Relaxed point defects in ZnSnO3 (R-3)

Each is one defect in a periodic cell, named by the atoms that it adds and removes. Nearby atoms may have rearranged, and its site needn't be the most stable one. Unless it was free, the lattice is the bulk crystal's, which may come from another functional.

One O vacancy (O47Sn16Zn16), relaxed in HSE06:
79
Lattice="5.2925 9.1669 0 5.2925 -9.1669 0 0 24.445 -9.4118" pbc="T T T"
Sn 5.28 18.322 -9.18
Sn 2.653 22.897 -9.212
Sn 7.933 22.907 -9.166
Sn 5.28 27.484 -9.219
O 6.3 16.823 -8.257
O 3.462 18.138 -8.256
O 6.043 19.967 -8.272
O 3.686 21.424 -8.284
O 0.853 22.713 -8.277
O 6.123 22.747 -8.263
O 3.38 24.551 -8.272
O 6.317 25.986 -8.295
O 3.478 27.324 -8.288
O 6.068 29.115 -8.3
O 8.997 21.432 -8.248
O 8.705 24.574 -8.247
Zn 5.317 15.199 -7.572
Zn 7.934 19.844 -7.503
Zn 2.65 19.879 -7.491
Zn 5.239 24.408 -7.533
Zn 2.439 16.845 -6.746
Zn 5.279 12.243 -6.605
Zn 7.951 16.832 -6.61
Zn 5.296 21.387 -6.6
O 4.536 7.541 -5.853
O 1.883 12.145 -5.859
O 9.749 13.934 -5.864
O 4.475 14.039 -5.87
O 7.129 18.527 -5.899
O 4.207 19.858 -5.874
O 7.087 9.336 -5.847
O 4.243 10.693 -5.842
O 7.147 12.121 -5.837
O 1.616 15.271 -5.844
O 6.882 15.27 -5.844
Sn 5.202 18.173 -5.128
Sn 5.27 9.202 -4.931
Sn 2.665 13.78 -4.947
Sn 7.94 13.761 -4.946
Sn 5.293 6.129 -4.484
Sn 2.585 10.696 -4.494
Sn 7.951 10.701 -4.468
Sn 5.343 15.32 -4.412
O 0.766 10.492 -3.651
O 6.343 4.636 -3.583
O 3.486 5.959 -3.58
O 6.032 7.779 -3.561
O 3.678 9.24 -3.568
O 8.953 9.207 -3.557
O 6.132 10.547 -3.566
O 3.402 12.356 -3.589
O 8.701 12.364 -3.569
O 6.337 13.79 -3.561
O 3.493 15.162 -3.597
O 0.819 7.752 -3.463
Zn 5.301 3.023 -2.867
Zn 2.684 7.648 -2.781
Zn 7.917 7.663 -2.819
Zn 5.275 12.216 -2.809
Zn 5.295 -0.011 -2.027
Zn 2.642 4.562 -1.906
Zn 7.92 4.571 -1.913
Zn 5.289 9.16 -1.919
O 4.447 1.667 -1.152
O 6.888 2.987 -1.172
O 4.52 4.456 -1.154
O 7.091 6.26 -1.163
O 4.509 -4.718 -1.142
O 7.118 -2.932 -1.099
O 4.252 -1.578 -1.142
O 1.859 -0.132 -1.133
O 7.176 -0.138 -1.13
O 9.748 1.682 -1.147
O 1.59 2.999 -1.132
O 4.247 7.597 -1.124
Sn 7.938 1.51 -0.265
Sn 5.292 -3.066 -0.234
Sn 2.639 1.512 -0.236
Sn 5.289 6.088 -0.236
